Relaxed structures: Fm-3m LaS(100) on Fm-3m Cu(111)

5 cells of LaS(100) on 15 of Cu(111), with [031] along [3-41]; the film is strained by +0.0% and −3.8% in the plane and +0.7% along its normal. The learned potential PET-MAD placed the film on the substrate, for up to three pairs of terminations. DFT then relaxed up to 6 Å on each side of the interface, with the rest of the substrate held and the rest of the film rigid, and the same atoms of each slab alone.

The interface (90 Cu, 20 La and 20 S atoms), relaxed in r2SCAN+rVV10:
130
Lattice="-2.5239 8.7432 0 -8.8338 -2.1858 0 0 0 35.84" pbc="T T F"
Cu -7.571 -1.462 6.867
Cu -8.833 0.724 6.867
Cu -6.309 0.724 6.867
Cu -3.785 0.724 6.867
Cu -1.261 0.724 6.867
Cu -10.095 2.909 6.867
Cu -7.571 2.909 6.867
Cu -5.047 2.909 6.867
Cu -2.523 2.909 6.867
Cu -8.833 5.095 6.867
Cu -6.309 5.095 6.867
Cu -3.785 5.095 6.867
Cu -7.571 7.281 6.867
Cu -5.047 7.281 6.867
Cu -2.523 7.281 6.867
Cu -8.834 -0.734 8.895
Cu -6.31 -0.734 8.895
Cu -3.786 -0.734 8.895
Cu -7.572 1.452 8.895
Cu -5.048 1.452 8.895
Cu -2.524 1.452 8.895
Cu -8.834 3.638 8.895
Cu -6.31 3.638 8.895
Cu -3.786 3.638 8.895
Cu -1.262 3.638 8.895
Cu -10.096 5.823 8.895
Cu -7.572 5.824 8.895
Cu -5.048 5.824 8.895
Cu -2.524 5.824 8.895
Cu -3.786 8.009 8.895
Cu -8.829 -2.184 10.927
Cu -7.567 0.002 10.927
Cu -5.043 0.002 10.927
Cu -2.519 0.002 10.927
Cu -8.829 2.188 10.927
Cu -6.305 2.188 10.927
Cu -3.781 2.188 10.927
Cu -1.257 2.188 10.927
Cu -10.091 4.374 10.927
Cu -7.567 4.374 10.927
Cu -5.043 4.374 10.927
Cu -2.519 4.374 10.927
Cu -8.829 6.559 10.927
Cu -6.305 6.559 10.927
Cu -3.781 6.559 10.927
Cu -7.569 -1.452 12.966
Cu -8.831 0.734 12.972
Cu -6.302 0.73 12.965
Cu -3.783 0.732 12.967
Cu -1.255 0.729 12.97
Cu -10.092 2.923 12.973
Cu -7.567 2.917 12.966
Cu -5.045 2.924 12.975
Cu -2.519 2.916 12.965
Cu -8.825 5.108 12.968
Cu -6.306 5.104 12.973
Cu -3.779 5.104 12.97
Cu -7.568 7.285 12.976
Cu -5.042 7.293 12.966
Cu -2.521 7.285 12.975
Cu -8.821 -0.722 15.006
Cu -6.302 -0.722 15.001
Cu -3.778 -0.729 14.998
Cu -7.554 1.456 14.996
Cu -5.041 1.474 15.002
Cu -2.513 1.462 14.992
Cu -6.318 3.645 15.014
Cu -3.761 3.649 15.002
Cu -8.812 3.664 14.993
Cu -1.27 3.658 15.003
Cu -10.095 5.841 14.992
Cu -7.561 5.821 15.027
Cu -2.521 5.816 15.024
Cu -5.04 5.853 14.99
Cu -3.773 8.015 15.016
Cu -5.016 0.003 17.027
Cu -2.512 0.003 17.033
Cu -8.824 2.195 16.98
Cu -3.76 2.197 17.046
Cu -1.224 2.202 17.029
Cu -10.062 4.369 17
Cu -5.024 4.375 16.961
Cu -8.838 6.549 17.028
Cu -7.536 0.01 17.073
Cu -6.29 2.2 17.093
Cu -3.772 6.547 17.081
Cu -11.35 6.552 17.072
Cu -6.296 6.553 17.067
Cu -7.544 4.366 17.184
Cu -2.508 4.377 17.206
La -5.37 -1.268 19.718
La -2.342 1.357 19.716
La -8.158 1.796 19.73
La -5.116 4.418 19.746
La -2.081 7.04 19.733
S -8.272 -1.045 20.299
S -5.25 1.581 20.297
S -2.224 4.202 20.281
S -8.01 4.632 20.287
S -4.99 7.254 20.3
S -5.37 -1.265 22.995
S -2.342 1.36 22.994
S -8.148 1.795 22.994
S -5.118 4.419 22.996
S -2.088 7.042 22.994
La -8.273 -1.045 23.132
La -5.246 1.577 23.131
La -2.217 4.201 23.126
La -8.019 4.637 23.128
La -4.992 7.261 23.132
S -8.276 -1.044 26.045
S -5.247 1.579 26.045
S -2.219 4.202 26.045
S -8.024 4.639 26.045
S -4.995 7.262 26.045
La -5.371 -1.263 26.051
La -2.342 1.359 26.051
La -8.147 1.797 26.051
La -5.119 4.42 26.051
La -2.09 7.043 26.051
La -8.277 -1.043 28.87
La -5.248 1.58 28.87
La -2.22 4.203 28.87
La -8.024 4.64 28.87
La -4.996 7.263 28.87
S -5.374 -1.261 29.129
S -2.345 1.363 29.129
S -8.15 1.8 29.129
S -5.121 4.423 29.129
S -2.093 7.045 29.129

The strained slab of Fm-3m LaS(100) alone (20 La and 20 S atoms), relaxed in r2SCAN+rVV10:
40
Lattice="-2.5239 8.7432 0 -8.8338 -2.1858 0 0 0 22.4" pbc="T T F"
S -8.273 -1.041 6.623
S -5.244 1.582 6.624
S -2.216 4.205 6.623
S -8.021 4.643 6.624
S -4.992 7.265 6.624
La -5.37 -1.259 6.888
La -2.342 1.364 6.888
La -8.147 1.801 6.888
La -5.118 4.424 6.888
La -2.089 7.047 6.888
S -5.37 -1.26 9.742
La -8.272 -1.042 9.657
S -2.341 1.363 9.742
La -5.244 1.581 9.658
S -8.146 1.8 9.742
La -2.215 4.204 9.658
S -5.117 4.423 9.742
La -8.02 4.641 9.658
S -2.089 7.046 9.742
La -4.991 7.264 9.658
La -5.368 -1.262 12.667
S -8.273 -1.042 12.661
La -2.339 1.361 12.667
S -5.244 1.581 12.661
La -8.144 1.798 12.667
S -2.216 4.204 12.661
La -5.115 4.421 12.667
S -8.021 4.641 12.661
La -2.087 7.044 12.667
S -4.992 7.264 12.661
La -8.274 -1.041 15.487
La -5.245 1.582 15.487
La -2.217 4.205 15.487
La -8.021 4.642 15.487
La -4.993 7.265 15.487
S -5.371 -1.259 15.745
S -2.342 1.364 15.745
S -8.147 1.801 15.745
S -5.118 4.424 15.745
S -2.09 7.047 15.745
